Relaxed structures: Nb(110) on Ti2N(110) (anti-rutile structure)

The metal film is strained to fit the substrate, and the learned potential PET-MAD placed it. DFT then relaxed the substrate's upper half and the film's two nearest planes, with the rest of the film rigid.

The substrate's slab alone (24 N and 48 Ti atoms), relaxed in r2SCAN+rVV10:
72
Lattice="-6.9649 0 0 0 -12.0743 0 0 0 29.4811" pbc="T T F"
Ti -3.482 -9.058 5.5
Ti -3.482 -6.04 5.5
Ti -3.482 -3.021 5.5
Ti -3.482 -0.003 5.5
N -0.001 -9.058 6.722
N -0.001 -6.039 6.722
N -0.001 -3.02 6.722
N -0.001 -0.002 6.722
Ti -5.59 -10.567 6.793
N -3.484 -10.567 6.791
Ti -1.378 -10.567 6.791
Ti -5.59 -7.548 6.793
N -3.484 -7.548 6.791
Ti -1.378 -7.548 6.791
Ti -5.59 -4.53 6.793
N -3.484 -4.53 6.791
Ti -1.378 -4.529 6.791
Ti -5.59 -1.511 6.793
N -3.484 -1.511 6.791
Ti -1.378 -1.511 6.791
Ti -3.483 -9.057 8.202
Ti -3.483 -6.038 8.202
Ti -3.483 -3.02 8.202
Ti -3.483 -0.001 8.202
Ti -0.001 -9.056 8.864
Ti -0.001 -6.037 8.864
Ti -0.001 -3.019 8.864
Ti -0.001 0 8.864
Ti -4.898 -10.565 10.272
Ti -2.067 -10.565 10.272
N 0 -10.565 10.272
N -3.482 -9.056 10.272
Ti -4.898 -7.546 10.272
Ti -2.067 -7.546 10.272
N 0 -7.546 10.272
N -3.482 -6.037 10.272
Ti -4.898 -4.528 10.272
Ti -2.067 -4.528 10.272
N 0 -4.528 10.272
N -3.482 -3.019 10.272
Ti -4.898 -1.509 10.272
Ti -2.067 -1.509 10.272
N 0 -1.509 10.272
N -3.482 0 10.272
Ti 0 -9.056 11.679
Ti 0 -6.037 11.679
Ti 0 -3.019 11.679
Ti 0 0 11.679
Ti -3.483 -9.057 12.34
Ti -3.483 -6.038 12.34
Ti -3.483 -3.02 12.34
Ti -3.483 -0.001 12.34
N -3.482 -10.567 13.75
N -3.482 -7.548 13.75
N -3.482 -4.53 13.75
N -3.482 -1.511 13.75
Ti -5.588 -10.567 13.752
Ti -1.377 -10.567 13.752
N 0 -9.057 13.821
Ti -5.588 -7.548 13.752
Ti -1.377 -7.548 13.752
N 0 -6.039 13.821
Ti -5.588 -4.53 13.752
Ti -1.377 -4.529 13.752
N 0 -3.02 13.821
Ti -5.588 -1.511 13.752
Ti -1.377 -1.511 13.752
N 0 -0.002 13.821
Ti -3.483 -9.058 15.042
Ti -3.483 -6.04 15.042
Ti -3.483 -3.021 15.042
Ti -3.483 -0.002 15.042

The strained film alone (44 Nb atoms), relaxed in r2SCAN+rVV10:
44
Lattice="-6.9649 0 0 0 -12.0743 0 0 0 29.4811" pbc="T T F"
Nb -2.502 -11.725 17.384
Nb -6.935 -10.628 17.384
Nb -4.402 -9.53 17.384
Nb -1.869 -8.432 17.384
Nb -6.301 -7.335 17.384
Nb -3.769 -6.237 17.384
Nb -1.236 -5.139 17.384
Nb -5.668 -4.042 17.384
Nb -3.136 -2.944 17.384
Nb -0.603 -1.846 17.384
Nb -5.035 -0.749 17.384
Nb -4.719 -11.176 19.622
Nb -2.187 -10.079 19.622
Nb -6.619 -8.981 19.622
Nb -4.086 -7.883 19.622
Nb -1.554 -6.786 19.622
Nb -5.986 -5.688 19.622
Nb -3.453 -4.59 19.622
Nb -0.92 -3.493 19.622
Nb -5.353 -2.395 19.622
Nb -2.82 -1.298 19.622
Nb -0.287 -0.2 19.622
Nb -2.501 -11.725 21.976
Nb -6.934 -10.627 21.976
Nb -4.401 -9.53 21.976
Nb -1.868 -8.432 21.976
Nb -6.301 -7.334 21.976
Nb -3.768 -6.237 21.976
Nb -1.235 -5.139 21.976
Nb -5.667 -4.041 21.976
Nb -3.135 -2.944 21.976
Nb -0.602 -1.846 21.976
Nb -5.034 -0.748 21.976
Nb -4.718 -11.176 24.306
Nb -2.185 -10.079 24.306
Nb -6.617 -8.981 24.306
Nb -4.084 -7.883 24.306
Nb -1.552 -6.785 24.306
Nb -5.984 -5.688 24.306
Nb -3.451 -4.59 24.306
Nb -0.918 -3.493 24.306
Nb -5.351 -2.395 24.306
Nb -2.818 -1.297 24.306
Nb -0.285 -0.2 24.306
